Relaxed crystal structures

Na4Ba3P4 (Immm), relaxed in r2SCAN+rVV10:
{"group": "Immm", "cell": {"a": 4.813, "b": 7.409, "c": 15.85}, "sites": [["Na", "8l", 0, 0.2987, 0.3246], ["Ba", "2a", 0, 0, 0], ["Ba", "4j", 0.5, 0, 0.373], ["P", "4h", 0, 0.1534, 0.5], ["P", "4i", 0, 0, 0.2077]]}
